Relaxed structures: Hf(0001) on Hf-ended SrHfO3(101) (orthorhombic perovskite structure)

The metal film is strained to fit the substrate, and the learned potential PET-MAD placed it. DFT then relaxed the substrate's upper half and the film's two nearest planes, with the rest of the film rigid.

The interface (84 Hf, 72 O and 24 Sr atoms), relaxed in r2SCAN+rVV10:
180
Lattice="8.1563 -8.1393 0 8.1563 8.1393 0 0 0 31.564" pbc="T T F"
O 6.045 -4.402 5.519
O 10.437 -3.723 5.5
O 2.281 -0.348 5.5
O 10.438 -0.348 5.5
O 6.045 0.331 5.519
O 14.201 0.331 5.519
O 6.045 3.737 5.519
O 10.437 4.416 5.5
Sr 4.061 -2.036 5.59
Sr 8.526 -2.035 5.574
Sr 12.217 -2.036 5.59
Sr 8.526 6.104 5.574
Sr 7.92 -6.105 5.688
Sr 4.154 2.034 5.717
Sr 7.92 2.034 5.688
Sr 12.31 2.034 5.717
O 9.945 -6.105 7.154
O 9.945 2.034 7.154
O 8.219 -3.698 7.348
O 8.219 -0.373 7.348
O 8.219 4.441 7.348
O 8.219 7.766 7.348
O 5.749 -2.035 7.35
O 13.905 -2.035 7.35
Hf 6.171 -4.058 7.513
Hf 10.256 -4.092 7.498
Hf 2.1 0.021 7.498
Hf 6.171 -0.013 7.513
Hf 10.256 0.021 7.498
Hf 14.327 -0.013 7.513
Hf 10.256 4.048 7.498
Hf 6.171 4.082 7.513
O 4.136 0.376 7.739
O 12.293 0.376 7.739
O 4.136 3.692 7.739
O 12.293 3.692 7.739
O 6.572 -6.105 7.79
O 2.399 -2.035 7.832
O 10.555 -2.036 7.832
O 6.572 2.034 7.79
Sr 4.247 -2.035 9.549
Sr 8.297 -2.035 9.475
Sr 12.403 -2.035 9.549
Sr 8.297 6.104 9.475
O 10.022 -4.372 9.585
O 6.409 -3.755 9.592
O 6.409 -0.316 9.592
O 14.565 -0.316 9.592
O 1.866 0.301 9.585
O 10.022 0.301 9.585
O 10.022 3.768 9.585
O 6.409 4.384 9.592
Sr 8.139 -6.105 9.743
Sr 4.013 2.034 9.701
Sr 8.139 2.034 9.743
Sr 12.169 2.034 9.701
O 4.139 -3.821 11.326
O 4.138 -0.245 11.323
O 14.137 2.02 11.337
O 5.979 2.054 11.341
O 12.284 -3.776 11.363
O 9.921 -2.034 11.384
O 12.283 -0.29 11.358
O 9.981 6.106 11.383
Hf 6.159 -4.064 11.635
Hf 10.242 -4.056 11.618
Hf 2.118 0.02 11.605
Hf 6.158 -0.004 11.635
Hf 10.241 -0.01 11.617
Hf 14.319 -0.018 11.596
Hf 6.163 4.092 11.595
Hf 10.275 4.051 11.605
O 8.211 -7.904 11.875
O 8.203 -4.333 11.877
O 8.203 0.271 11.876
O 10.56 2.022 11.869
O 2.402 2.051 11.87
O 8.211 3.839 11.877
O 6.348 -2.033 12.007
O 6.382 6.106 11.987
Sr 8.44 6.106 13.409
Sr 12.356 -2.031 13.55
Sr 4.205 -2.031 13.559
Sr 8.3 -2.033 13.585
O 2.452 -0.284 13.649
O 10.606 4.361 13.649
Sr 8.046 -6.107 13.687
O 5.805 -4.434 13.703
O 10.563 -3.692 13.683
O 10.559 -0.375 13.68
O 13.934 0.185 13.686
O 5.801 0.369 13.7
Sr 8.039 2.046 13.69
O 5.789 3.894 13.697
Sr 12.189 2.007 13.8
Sr 4.035 2.066 13.799
O 8.142 -4.017 15.06
O 8.137 -0.046 15.052
O 8.245 4.31 15.091
O 8.24 7.917 15.064
O 10.078 -6.093 15.17
O 10.072 2.032 15.166
O 5.995 -2.032 15.25
Hf 10.077 -4.11 15.638
Hf 14.45 -0.065 15.618
Hf 10.069 0.048 15.632
Hf 2.009 0.05 15.629
Hf 10.175 4.026 15.629
Hf 6.296 4.151 15.628
Hf 6.224 -4.007 15.708
Hf 6.221 -0.058 15.709
O 2.743 -2.029 15.842
O 6.536 -6.215 16.025
O 12.27 -4 16.041
O 12.26 -0.041 16.029
O 6.534 2.156 16.022
O 9.928 -2.03 16.117
O 4.122 0.501 16.054
O 12.28 3.574 16.058
O 6.271 6.113 16.099
Hf 3.419 -2.027 17.779
Hf 6.737 -6.466 18.094
Hf 12.238 -3.956 18.092
Hf 12.234 -0.085 18.078
Hf 4.002 0.911 18.077
Hf 6.728 2.369 18.091
Hf 12.155 3.181 18.085
Hf 9.542 -2.031 18.151
Hf 6.606 6.187 18.27
Hf 9.502 -5.24 18.63
Hf 9.493 1.196 18.626
Hf 1.111 -0.258 18.699
Hf 9.254 4.354 18.681
Hf 6.798 -3.56 18.788
Hf 6.8 -0.504 18.785
Hf 12.908 -2.016 20.76
Hf 12.985 1.394 20.763
Hf 4.827 2.697 20.765
Hf 4.72 -3.587 20.884
Hf 10.279 -3.637 20.927
Hf 2.074 -2.028 20.865
Hf 4.716 -0.455 20.882
Hf 10.271 -0.4 20.927
Hf 15.506 -0.4 20.881
Hf 2.166 1.288 20.948
Hf 10.318 2.813 20.94
Hf 7.342 4.504 20.86
Hf 7.584 -5.403 20.954
Hf 7.687 -2.025 21.008
Hf 7.583 1.362 20.951
Hf 9.41 -5.275 23.442
Hf 6.691 -3.647 23.442
Hf 12.129 -3.647 23.442
Hf 3.973 -2.019 23.442
Hf 9.41 -2.019 23.442
Hf 1.254 -0.392 23.442
Hf 6.691 -0.392 23.442
Hf 12.129 -0.391 23.442
Hf 3.973 1.236 23.442
Hf 9.41 1.236 23.442
Hf 14.848 1.236 23.442
Hf 6.691 2.864 23.442
Hf 12.129 2.864 23.442
Hf 9.41 4.492 23.442
Hf 6.691 6.12 23.442
Hf 7.598 -5.275 25.956
Hf 4.879 -3.647 25.956
Hf 10.316 -3.647 25.956
Hf 2.16 -2.019 25.956
Hf 7.598 -2.019 25.956
Hf 13.035 -2.019 25.956
Hf 4.879 -0.392 25.956
Hf 10.316 -0.392 25.956
Hf 15.754 -0.391 25.956
Hf 2.16 1.236 25.956
Hf 7.598 1.236 25.956
Hf 13.035 1.236 25.956
Hf 4.879 2.864 25.956
Hf 10.316 2.864 25.956
Hf 7.598 4.492 25.956

The substrate's slab alone (24 Hf, 72 O and 24 Sr atoms), relaxed in r2SCAN+rVV10:
120
Lattice="8.1563 -8.1393 0 8.1563 8.1393 0 0 0 31.564" pbc="T T F"
O 6.045 -4.402 5.519
O 10.437 -3.723 5.5
O 2.281 -0.348 5.5
O 10.438 -0.348 5.5
O 6.045 0.331 5.519
O 14.201 0.331 5.519
O 6.045 3.737 5.519
O 10.437 4.416 5.5
Sr 4.061 -2.036 5.59
Sr 8.526 -2.035 5.574
Sr 12.217 -2.036 5.59
Sr 8.526 6.104 5.574
Sr 7.92 -6.105 5.688
Sr 4.154 2.034 5.717
Sr 7.92 2.034 5.688
Sr 12.31 2.034 5.717
O 9.945 -6.105 7.154
O 9.945 2.034 7.154
O 8.219 -3.698 7.348
O 8.219 -0.373 7.348
O 8.219 4.441 7.348
O 8.219 7.766 7.348
O 5.749 -2.035 7.35
O 13.905 -2.035 7.35
Hf 6.171 -4.058 7.513
Hf 10.256 -4.092 7.498
Hf 2.1 0.021 7.498
Hf 6.171 -0.013 7.513
Hf 10.256 0.021 7.498
Hf 14.327 -0.013 7.513
Hf 10.256 4.048 7.498
Hf 6.171 4.082 7.513
O 4.136 0.376 7.739
O 12.293 0.376 7.739
O 4.136 3.692 7.738
O 12.293 3.692 7.738
O 6.572 -6.105 7.79
O 2.399 -2.035 7.832
O 10.555 -2.036 7.832
O 6.572 2.034 7.79
Sr 4.247 -2.035 9.549
Sr 8.297 -2.035 9.475
Sr 12.403 -2.035 9.549
Sr 8.297 6.104 9.475
O 10.022 -4.372 9.585
O 6.409 -3.755 9.592
O 6.409 -0.316 9.592
O 14.565 -0.316 9.592
O 1.866 0.301 9.585
O 10.022 0.301 9.585
O 10.022 3.768 9.585
O 6.409 4.384 9.592
Sr 8.139 -6.105 9.743
Sr 4.013 2.034 9.701
Sr 8.139 2.034 9.743
Sr 12.169 2.034 9.701
O 5.948 2.036 11.267
O 14.104 2.036 11.267
O 4.131 -3.784 11.391
O 12.287 -3.784 11.391
O 9.923 -2.035 11.365
O 4.131 -0.284 11.391
O 12.287 -0.284 11.391
O 9.923 6.105 11.365
Hf 6.18 -4.064 11.605
Hf 10.239 -4.062 11.611
Hf 2.082 -0.007 11.611
Hf 6.18 -0.004 11.605
Hf 10.239 -0.007 11.611
Hf 14.337 -0.004 11.605
Hf 6.18 4.075 11.605
Hf 10.239 4.077 11.611
O 8.209 -7.83 11.861
O 8.209 -4.377 11.862
O 8.209 0.309 11.861
O 2.427 2.035 11.9
O 10.583 2.035 11.9
O 8.209 3.762 11.862
O 6.386 -2.034 12.009
O 6.386 6.106 12.009
O 5.925 -4.379 13.66
O 10.45 -3.724 13.673
Sr 4.247 -2.034 13.677
Sr 12.404 -2.034 13.677
O 2.293 -0.345 13.673
O 10.449 -0.345 13.673
O 5.927 0.316 13.66
O 14.083 0.316 13.66
O 5.925 3.76 13.66
O 10.449 4.415 13.673
Sr 8.171 -6.103 13.838
Sr 8.259 -2.034 13.753
Sr 8.171 2.036 13.838
Sr 8.259 6.106 13.753
Sr 4.054 2.037 13.876
Sr 12.21 2.037 13.876
O 10.187 -6.103 15.449
O 8.201 -4.026 15.396
O 6.15 -2.033 15.4
O 0.045 -0.04 15.396
O 8.202 -0.04 15.396
O 10.187 2.036 15.449
O 8.201 4.113 15.396
O 6.15 6.107 15.4
Hf 6.145 -4.102 15.588
Hf 10.259 -4.004 15.609
Hf 2.103 -0.063 15.608
Hf 10.259 -0.063 15.608
Hf 6.145 0.037 15.587
Hf 14.302 0.037 15.587
Hf 6.145 4.037 15.588
Hf 10.259 4.135 15.609
O 4.123 -4.116 15.782
O 4.123 0.05 15.78
O 12.279 0.05 15.78
O 4.123 4.024 15.782
O 6.285 -6.102 15.916
O 6.285 2.037 15.916
O 10.19 -2.034 16.038
O 10.19 6.106 16.038

The strained film alone (60 Hf atoms), relaxed in r2SCAN+rVV10:
60
Lattice="8.1563 -8.1393 0 8.1563 8.1393 0 0 0 31.564" pbc="T T F"
Hf 9.092 -5.511 18.166
Hf 6.373 -3.883 18.166
Hf 11.811 -3.883 18.166
Hf 3.655 -2.255 18.166
Hf 9.092 -2.255 18.166
Hf 0.936 -0.627 18.166
Hf 6.373 -0.627 18.166
Hf 11.811 -0.627 18.166
Hf 3.655 1.001 18.166
Hf 9.092 1.001 18.166
Hf 14.53 1.001 18.166
Hf 6.373 2.629 18.166
Hf 11.811 2.629 18.166
Hf 9.092 4.257 18.166
Hf 6.373 5.884 18.166
Hf 7.194 -5.51 20.517
Hf 4.475 -3.882 20.517
Hf 9.913 -3.882 20.517
Hf 7.194 -2.254 20.517
Hf 12.632 -2.254 20.517
Hf 4.475 -0.626 20.517
Hf 9.913 -0.626 20.517
Hf 15.351 -0.626 20.517
Hf 1.757 1.002 20.517
Hf 7.194 1.002 20.517
Hf 12.632 1.002 20.517
Hf 4.475 2.629 20.517
Hf 9.913 2.629 20.517
Hf 7.194 4.257 20.517
Hf 9.913 5.885 20.517
Hf 9.085 -5.511 23.139
Hf 6.367 -3.884 23.139
Hf 11.804 -3.884 23.139
Hf 3.648 -2.256 23.139
Hf 9.085 -2.256 23.139
Hf 0.929 -0.628 23.139
Hf 6.367 -0.628 23.139
Hf 11.804 -0.628 23.139
Hf 3.648 1 23.139
Hf 9.085 1 23.139
Hf 14.523 1 23.139
Hf 6.367 2.628 23.139
Hf 11.804 2.628 23.139
Hf 9.085 4.256 23.139
Hf 6.367 5.884 23.139
Hf 7.273 -5.511 25.653
Hf 4.554 -3.884 25.653
Hf 9.992 -3.884 25.653
Hf 7.273 -2.256 25.653
Hf 12.71 -2.256 25.653
Hf 4.554 -0.628 25.653
Hf 9.992 -0.628 25.653
Hf 15.429 -0.628 25.653
Hf 1.835 1 25.653
Hf 7.273 1 25.653
Hf 12.71 1 25.653
Hf 4.554 2.628 25.653
Hf 9.992 2.628 25.653
Hf 7.273 4.256 25.653
Hf 9.992 5.884 25.653
